Relaxed structures from a DFT study of Al on Si's site at the 90° Shockley partial in Si (Fd-3m)

They can include metastable forms and reference structures, such as a clean host or a free molecule. Learned potentials proposed many of the starting structures, and made any amorphous part.

The defect in the dipole's cell (AlSi575, charge -1), relaxed in r2SCAN:
576
Lattice="18.8602 -18.9094 0.0129 21.0645 18.9094 -0.0214 0 0 15.3992" pbc="T T T"
Si 19.64 -16.151 0.018
Si 21.828 -15.351 0.019
Si 15.07 -13.002 0.015
Si 21.736 -12.995 0.014
Si 17.291 -12.205 0.017
Si 23.92 -12.167 0.012
Si 10.549 -9.87 0.018
Si 17.262 -9.839 0.013
Si 23.894 -9.827 0.008
Si 19.488 -9.053 0.012
Si 19.521 -6.692 0.012
Si 26.117 -6.714 -0.001
Si 28.323 -5.95 0.021
Si 8.259 -5.885 0.011
Si 15.07 -5.897 0.006
Si 21.748 -5.902 0.008
Si 28.38 -3.618 0.028
Si 15.169 -3.531 0.005
Si 21.857 -3.543 0.009
Si 3.679 -2.757 0.02
Si 17.443 -2.757 0.005
Si 24.092 -2.754 0.001
Si 17.74 -0.407 0.014
Si 1.085 0.396 0.029
Si 19.978 0.397 -0.004
Si 20.262 2.747 0.007
Si 34.009 2.692 0.015
Si 7.342 2.79 0.001
Si 13.745 2.895 0.017
Si 29.34 3.425 0.032
Si 22.513 3.541 0.007
Si 36.217 3.541 0.003
Si 15.954 3.606 0.007
Si 29.362 5.822 0.022
Si 16.016 5.941 0.009
Si 22.619 5.901 0.005
Si 31.61 6.637 0.002
Si 18.226 6.713 0.003
Si 24.864 6.675 0.008
Si 24.893 9.043 0.004
Si 11.644 9.066 -0.01
Si 18.246 9.059 0.005
Si 13.848 9.833 0.025
Si 27.128 9.828 0.015
Si 20.455 9.851 -0.001
Si 20.419 12.207 -0.003
Si 27.102 12.204 0.002
Si 16.014 12.956 -0.011
Si 22.629 12.996 -0.005
Si 22.535 15.355 -0.007
Si 18.098 16.141 -0.013
Si 30.571 -2.877 0.112
Si 3.35 -0.398 0.081
Si 7.632 0.427 0.071
Si 13.821 12.167 0.057
Si 13.349 0.613 0.263
Al 31.128 -0.572 0.668
Si 11.136 0.617 1.255
Si 33.378 -0.571 1.733
Si 11.72 -3.425 1.806
Si 10.58 2.868 1.76
Si 16.323 -16.148 1.941
Si 18.523 -15.347 1.944
Si 18.423 -12.99 1.939
Si 25.026 -12.96 1.923
Si 13.894 -12.26 1.938
Si 20.63 -12.199 1.937
Si 13.892 -9.867 1.93
Si 20.598 -9.843 1.933
Si 27.188 -9.818 1.906
Si 16.132 -9.064 1.939
Si 29.406 -9.091 1.926
Si 9.431 -9.043 1.943
Si 22.805 -9.043 1.934
Si 29.403 -6.771 1.931
Si 16.167 -6.688 1.941
Si 22.835 -6.692 1.933
Si 9.435 -6.639 1.931
Si 18.414 -5.908 1.937
Si 25.05 -5.909 1.925
Si 11.687 -5.825 1.869
Si 25.147 -3.556 1.929
Si 4.833 -3.534 1.949
Si 18.519 -3.544 1.941
Si 33.747 -2.871 1.937
Si 20.771 -2.753 1.93
Si 14.057 -2.701 1.908
Si 21.048 -0.4 1.914
Si 27.613 -0.419 1.903
Si 23.321 0.386 1.866
Si 37.71 0.4 1.912
Si 23.625 2.736 1.92
Si 4.077 2.76 1.934
Si 16.968 2.756 1.937
Si 32.724 3.369 1.934
Si 19.194 3.546 1.934
Si 25.92 3.484 1.915
Si 6.228 3.607 1.905
Si 12.713 3.732 1.921
Si 32.719 5.787 1.924
Si 19.298 5.902 1.929
Si 25.991 5.862 1.922
Si 12.736 6.039 1.93
Si 14.951 6.741 1.934
Si 21.522 6.697 1.928
Si 8.343 6.769 1.862
Si 28.266 9.027 1.938
Si 14.953 9.069 1.944
Si 21.554 9.058 1.927
Si 23.78 9.846 1.926
Si 17.152 9.853 1.928
Si 17.112 12.197 1.925
Si 23.754 12.211 1.924
Si 19.305 12.993 1.922
Si 25.978 13.009 1.926
Si 19.206 15.344 1.913
Si 21.394 16.144 1.916
Si 21.082 18.503 1.925
Si 31.593 -5.99 2.023
Si 27.363 -2.782 1.95
Si 7.057 -2.707 1.956
Si 14.53 -0.373 2.009
Si 4.482 0.414 2.001
Si 16.747 0.401 1.961
Si 30.365 2.65 2.038
Si 28.253 6.628 1.961
Si 31.567 -3.663 2.059
Si 6.794 -0.34 2.107
Si 29.779 0.366 2.401
Si 11.235 -0.342 3.462
Si 34.311 0.341 3.705
Si 9.47 3.684 3.695
Si 26.091 -9.067 3.838
Si 12.776 -9.033 3.847
Si 26.095 -6.739 3.849
Si 12.792 -6.633 3.825
Si 24.073 -2.761 3.849
Si 10.659 -2.649 3.753
Si 24.281 -0.406 3.836
Si 36.598 -0.411 3.807
Si 1.105 0.404 3.846
Si 26.495 0.363 3.784
Si 33.994 2.702 3.832
Si 13.686 2.783 3.827
Si 22.525 3.538 3.844
Si 36.213 3.533 3.837
Si 22.629 5.903 3.847
Si 9.452 6.009 3.764
Si 24.877 6.682 3.843
Si 18.236 9.041 3.849
Si 24.91 9.058 3.845
Si 20.411 12.196 3.847
Si 27.145 12.252 3.846
Si 22.618 12.986 3.846
Si 22.518 15.343 3.841
Si 18.107 16.145 3.842
Si 19.648 -16.147 3.869
Si 21.833 -15.343 3.87
Si 15.067 -13.011 3.859
Si 21.735 -12.992 3.862
Si 17.289 -12.214 3.862
Si 23.927 -12.194 3.857
Si 10.548 -9.873 3.864
Si 23.892 -9.851 3.855
Si 17.263 -9.849 3.859
Si 19.488 -9.061 3.858
Si 19.521 -6.702 3.857
Si 28.309 -6.033 3.852
Si 15.054 -5.871 3.864
Si 21.744 -5.906 3.856
Si 8.322 -5.804 3.864
Si 28.331 -3.725 3.861
Si 21.848 -3.551 3.853
Si 34.815 -3.615 3.875
Si 15.128 -3.494 3.87
Si 8.311 -3.389 3.854
Si 3.654 -2.766 3.864
Si 17.421 -2.744 3.866
Si 3.337 -0.405 3.87
Si 17.722 -0.394 3.921
Si 13.431 0.425 3.901
Si 19.993 0.395 3.872
Si 20.273 2.747 3.855
Si 26.988 2.692 3.878
Si 7.297 2.893 3.856
Si 15.903 3.554 3.857
Si 29.352 5.831 3.925
Si 15.994 5.906 3.858
Si 31.608 6.632 3.855
Si 18.209 6.69 3.852
Si 11.644 6.775 3.852
Si 11.639 9.094 3.858
Si 13.857 9.818 3.877
Si 20.444 9.84 3.851
Si 27.149 9.86 3.854
Si 13.839 12.14 3.904
Si 16.02 12.955 3.865
Si 30.462 -2.849 4.009
Si 29.32 3.437 3.978
Si 7.707 0.603 4.123
Si 29.879 -0.607 4.563
Si 9.91 0.608 5.123
Si 27.67 -0.614 5.542
Si 10.447 2.852 5.627
Si 11.71 -3.435 5.739
Si 33.421 -0.428 5.715
Si 37.722 0.397 5.719
Si 8.358 6.75 5.714
Si 16.304 -16.155 5.789
Si 18.511 -15.357 5.793
Si 18.415 -12.998 5.79
Si 25.025 -12.944 5.795
Si 13.94 -12.209 5.784
Si 20.623 -12.208 5.789
Si 20.588 -9.853 5.786
Si 13.915 -9.833 5.771
Si 27.196 -9.826 5.759
Si 22.795 -9.061 5.78
Si 29.401 -9.061 5.792
Si 9.428 -9.048 5.79
Si 16.15 -9.05 5.782
Si 16.18 -6.682 5.778
Si 22.816 -6.715 5.782
Si 29.398 -6.739 5.799
Si 9.433 -6.647 5.786
Si 31.603 -5.995 5.837
Si 18.424 -5.907 5.781
Si 25.026 -5.945 5.775
Si 11.681 -5.833 5.763
Si 4.818 -3.55 5.78
Si 25.085 -3.611 5.779
Si 18.53 -3.548 5.78
Si 27.293 -2.899 5.768
Si 20.779 -2.753 5.78
Si 33.705 -2.794 5.779
Si 7.028 -2.709 5.771
Si 14.018 -2.696 5.818
Si 21.053 -0.402 5.794
Si 4.322 0.408 5.821
Si 16.588 0.406 5.845
Si 23.286 0.403 5.777
Si 16.955 2.748 5.784
Si 4.082 2.772 5.782
Si 23.597 2.752 5.782
Si 19.19 3.539 5.776
Si 25.872 3.526 5.777
Si 32.861 3.506 5.786
Si 6.238 3.631 5.8
Si 12.66 3.584 5.754
Si 12.705 5.929 5.761
Si 19.295 5.898 5.776
Si 25.97 5.893 5.78
Si 32.784 5.879 5.776
Si 14.917 6.695 5.784
Si 21.523 6.688 5.773
Si 28.224 6.674 5.813
Si 14.938 9.034 5.797
Si 21.554 9.049 5.773
Si 28.254 9.056 5.79
Si 17.145 9.816 5.778
Si 23.78 9.834 5.771
Si 17.12 12.157 5.774
Si 23.749 12.199 5.768
Si 19.305 12.987 5.772
Si 25.97 12.995 5.769
Si 19.216 15.344 5.766
Si 21.405 16.146 5.769
Si 21.119 18.511 5.752
Si 31.574 -3.67 5.879
Si 6.53 -0.374 5.882
Si 14.266 -0.335 5.947
Si 30.635 2.681 5.882
Si 31.232 0.372 6.18
Si 9.817 -0.373 7.308
Si 26.748 0.331 7.542
Si 10.409 -2.681 7.596
Si 24.434 -0.409 7.644
Si 34.515 0.365 7.609
Si 9.467 3.677 7.587
Si 9.444 5.999 7.64
Si 19.646 -16.149 7.719
Si 21.833 -15.347 7.719
Si 15.071 -12.999 7.715
Si 21.741 -12.99 7.713
Si 17.293 -12.204 7.717
Si 23.925 -12.16 7.712
Si 10.548 -9.867 7.717
Si 17.262 -9.839 7.713
Si 23.901 -9.819 7.708
Si 12.784 -9.054 7.698
Si 19.487 -9.053 7.711
Si 26.108 -9.036 7.684
Si 12.813 -6.669 7.675
Si 19.519 -6.693 7.711
Si 26.129 -6.697 7.699
Si 8.259 -5.883 7.71
Si 15.069 -5.897 7.705
Si 21.746 -5.903 7.708
Si 28.342 -5.929 7.72
Si 28.386 -3.584 7.728
Si 34.805 -3.631 7.683
Si 8.186 -3.51 7.698
Si 15.167 -3.531 7.704
Si 21.85 -3.544 7.709
Si 3.682 -2.757 7.721
Si 17.44 -2.757 7.705
Si 24.083 -2.754 7.701
Si 17.734 -0.407 7.715
Si 36.729 -0.41 7.665
Si 1.098 0.398 7.734
Si 19.971 0.398 7.699
Si 20.257 2.748 7.707
Si 27.019 2.692 7.665
Si 34.016 2.702 7.715
Si 7.342 2.791 7.701
Si 13.746 2.893 7.716
Si 29.331 3.431 7.738
Si 22.507 3.543 7.707
Si 36.226 3.545 7.705
Si 15.955 3.602 7.706
Si 29.358 5.83 7.719
Si 16.018 5.937 7.707
Si 22.616 5.902 7.705
Si 31.608 6.641 7.699
Si 11.648 6.742 7.681
Si 18.228 6.71 7.704
Si 24.86 6.678 7.707
Si 24.891 9.046 7.703
Si 11.644 9.064 7.688
Si 18.248 9.056 7.706
Si 13.85 9.828 7.721
Si 20.456 9.849 7.699
Si 27.124 9.836 7.714
Si 20.422 12.204 7.697
Si 27.1 12.209 7.701
Si 16.02 12.943 7.688
Si 22.631 12.994 7.696
Si 22.538 15.353 7.694
Si 18.104 16.134 7.689
Si 30.602 -2.852 7.847
Si 3.359 -0.397 7.783
Si 7.633 0.428 7.77
Si 13.825 12.161 7.751
Si 13.35 0.612 7.963
Si 31.142 -0.607 8.361
Si 11.136 0.616 8.954
Si 33.343 -0.604 9.375
Si 11.72 -3.425 9.506
Si 10.58 2.867 9.459
Si 16.327 -16.148 9.642
Si 18.527 -15.346 9.644
Si 18.425 -12.989 9.638
Si 25.026 -12.959 9.622
Si 13.896 -12.258 9.638
Si 20.631 -12.198 9.636
Si 13.892 -9.865 9.63
Si 20.599 -9.842 9.633
Si 27.188 -9.819 9.606
Si 16.132 -9.064 9.639
Si 29.406 -9.094 9.624
Si 9.43 -9.041 9.643
Si 22.806 -9.042 9.634
Si 29.401 -6.775 9.631
Si 16.166 -6.688 9.641
Si 22.835 -6.692 9.632
Si 9.435 -6.637 9.63
Si 18.412 -5.909 9.638
Si 25.05 -5.909 9.625
Si 11.687 -5.824 9.569
Si 25.14 -3.557 9.626
Si 4.835 -3.534 9.65
Si 18.517 -3.545 9.641
Si 33.749 -2.896 9.63
Si 20.767 -2.752 9.631
Si 14.057 -2.702 9.609
Si 21.041 -0.4 9.617
Si 27.597 -0.428 9.576
Si 23.31 0.389 9.57
Si 37.719 0.401 9.613
Si 23.618 2.739 9.619
Si 4.08 2.761 9.634
Si 16.967 2.755 9.638
Si 32.731 3.379 9.631
Si 19.193 3.546 9.635
Si 25.912 3.489 9.615
Si 6.23 3.608 9.605
Si 12.714 3.73 9.62
Si 32.719 5.796 9.621
Si 19.297 5.901 9.631
Si 25.987 5.867 9.62
Si 12.737 6.037 9.629
Si 14.952 6.736 9.631
Si 21.521 6.697 9.629
Si 8.344 6.769 9.561
Si 28.264 9.034 9.635
Si 14.956 9.062 9.639
Si 21.554 9.057 9.628
Si 17.153 9.85 9.629
Si 23.78 9.846 9.627
Si 17.115 12.194 9.628
Si 23.755 12.211 9.624
Si 19.308 12.989 9.622
Si 25.978 13.01 9.628
Si 19.209 15.34 9.615
Si 21.396 16.142 9.616
Si 21.089 18.502 9.624
Si 31.595 -6.011 9.715
Si 27.356 -2.786 9.654
Si 7.059 -2.706 9.657
Si 14.529 -0.373 9.711
Si 4.488 0.415 9.702
Si 16.746 0.401 9.664
Si 30.377 2.644 9.722
Si 28.247 6.638 9.654
Si 31.574 -3.686 9.782
Si 6.799 -0.339 9.807
Si 29.793 0.334 10.002
Si 11.234 -0.342 11.162
Si 34.269 0.331 11.389
Si 9.47 3.683 11.395
Si 26.09 -9.069 11.538
Si 12.776 -9.033 11.547
Si 26.094 -6.741 11.549
Si 12.792 -6.633 11.525
Si 24.075 -2.759 11.548
Si 10.659 -2.649 11.454
Si 24.296 -0.404 11.526
Si 36.577 -0.415 11.481
Si 1.111 0.404 11.544
Si 26.516 0.365 11.481
Si 33.987 2.698 11.529
Si 13.686 2.783 11.528
Si 22.524 3.539 11.547
Si 36.21 3.529 11.535
Si 22.629 5.903 11.548
Si 9.451 6.007 11.463
Si 24.877 6.682 11.545
Si 24.91 9.059 11.546
Si 20.411 12.196 11.549
Si 27.145 12.252 11.547
Si 22.619 12.985 11.547
Si 22.519 15.342 11.541
Si 18.105 16.145 11.539
Si 19.65 -16.147 11.569
Si 21.835 -15.343 11.569
Si 15.065 -13.014 11.558
Si 21.735 -12.992 11.562
Si 17.288 -12.215 11.561
Si 23.927 -12.194 11.557
Si 10.547 -9.873 11.563
Si 17.263 -9.85 11.559
Si 23.891 -9.851 11.555
Si 19.487 -9.061 11.557
Si 19.521 -6.701 11.556
Si 28.309 -6.038 11.551
Si 15.054 -5.871 11.564
Si 21.745 -5.905 11.555
Si 8.322 -5.805 11.565
Si 28.332 -3.729 11.56
Si 34.809 -3.605 11.589
Si 15.128 -3.494 11.57
Si 21.849 -3.55 11.551
Si 8.311 -3.39 11.555
Si 3.655 -2.766 11.564
Si 17.421 -2.744 11.568
Si 3.341 -0.405 11.569
Si 17.723 -0.394 11.624
Si 13.43 0.425 11.602
Si 19.994 0.396 11.577
Si 20.273 2.748 11.556
Si 26.985 2.698 11.574
Si 7.297 2.892 11.556
Si 15.902 3.555 11.558
Si 29.351 5.833 11.606
Si 15.993 5.907 11.559
Si 31.608 6.633 11.555
Si 18.208 6.69 11.553
Si 11.644 6.773 11.55
Si 18.235 9.041 11.551
Si 11.639 9.092 11.556
Si 13.86 9.809 11.57
Si 20.444 9.839 11.552
Si 27.15 9.86 11.555
Si 13.844 12.127 11.599
Si 16.017 12.961 11.562
Si 30.469 -2.87 11.717
Si 29.318 3.442 11.66
Si 7.707 0.602 11.824
Si 29.915 -0.61 12.2
Si 9.91 0.608 12.825
Si 27.709 -0.621 13.221
Si 10.447 2.852 13.328
Si 11.71 -3.436 13.439
Si 33.395 -0.413 13.414
Si 37.708 0.396 13.4
Si 8.357 6.747 13.413
Si 21.11 18.511 13.44
Si 16.3 -16.157 13.486
Si 18.507 -15.359 13.491
Si 18.413 -13 13.489
Si 25.023 -12.946 13.495
Si 13.942 -12.206 13.484
Si 20.621 -12.209 13.488
Si 20.587 -9.854 13.486
Si 13.917 -9.831 13.47
Si 27.193 -9.831 13.458
Si 9.43 -9.05 13.49
Si 22.794 -9.061 13.479
Si 29.398 -9.066 13.491
Si 16.151 -9.048 13.482
Si 16.182 -6.681 13.478
Si 22.817 -6.715 13.48
Si 29.395 -6.746 13.5
Si 9.434 -6.649 13.486
Si 31.604 -6.017 13.526
Si 18.426 -5.906 13.481
Si 25.026 -5.945 13.474
Si 11.681 -5.833 13.464
Si 4.818 -3.552 13.481
Si 25.092 -3.609 13.476
Si 18.534 -3.547 13.48
Si 27.302 -2.903 13.471
Si 20.784 -2.752 13.48
Si 33.683 -2.782 13.486
Si 7.027 -2.71 13.471
Si 14.018 -2.696 13.519
Si 21.068 -0.402 13.493
Si 4.321 0.407 13.522
Si 16.588 0.407 13.546
Si 23.308 0.4 13.477
Si 16.955 2.749 13.485
Si 30.631 2.7 13.548
Si 4.081 2.771 13.483
Si 23.603 2.751 13.481
Si 19.19 3.539 13.478
Si 25.877 3.524 13.481
Si 32.858 3.509 13.484
Si 6.237 3.629 13.5
Si 12.66 3.585 13.454
Si 12.704 5.931 13.462
Si 19.296 5.899 13.477
Si 25.974 5.891 13.48
Si 32.788 5.88 13.476
Si 14.916 6.698 13.484
Si 21.524 6.688 13.474
Si 28.23 6.664 13.51
Si 14.936 9.038 13.499
Si 21.554 9.049 13.474
Si 28.257 9.048 13.487
Si 17.143 9.822 13.477
Si 23.78 9.833 13.473
Si 17.115 12.164 13.475
Si 23.749 12.199 13.469
Si 19.302 12.99 13.471
Si 25.971 12.993 13.47
Si 19.212 15.348 13.467
Si 21.402 16.147 13.466
Si 31.57 -3.705 13.585
Si 6.529 -0.375 13.583
Si 14.266 -0.334 13.647
Si 31.211 0.413 13.817
Si 9.816 -0.374 15.009
Si 26.791 0.325 15.243
Si 10.408 -2.682 15.296
Si 24.464 -0.412 15.343
Si 34.513 0.356 15.318
Si 9.466 3.677 15.287
Si 9.443 5.999 15.341
Si 12.785 -9.055 15.398
Si 26.099 -9.049 15.384
Si 12.814 -6.669 15.375
Si 34.795 -3.616 15.388
Si 8.185 -3.511 15.398
Si 36.726 -0.403 15.352
Si 27.031 2.688 15.364
Si 11.647 6.743 15.382
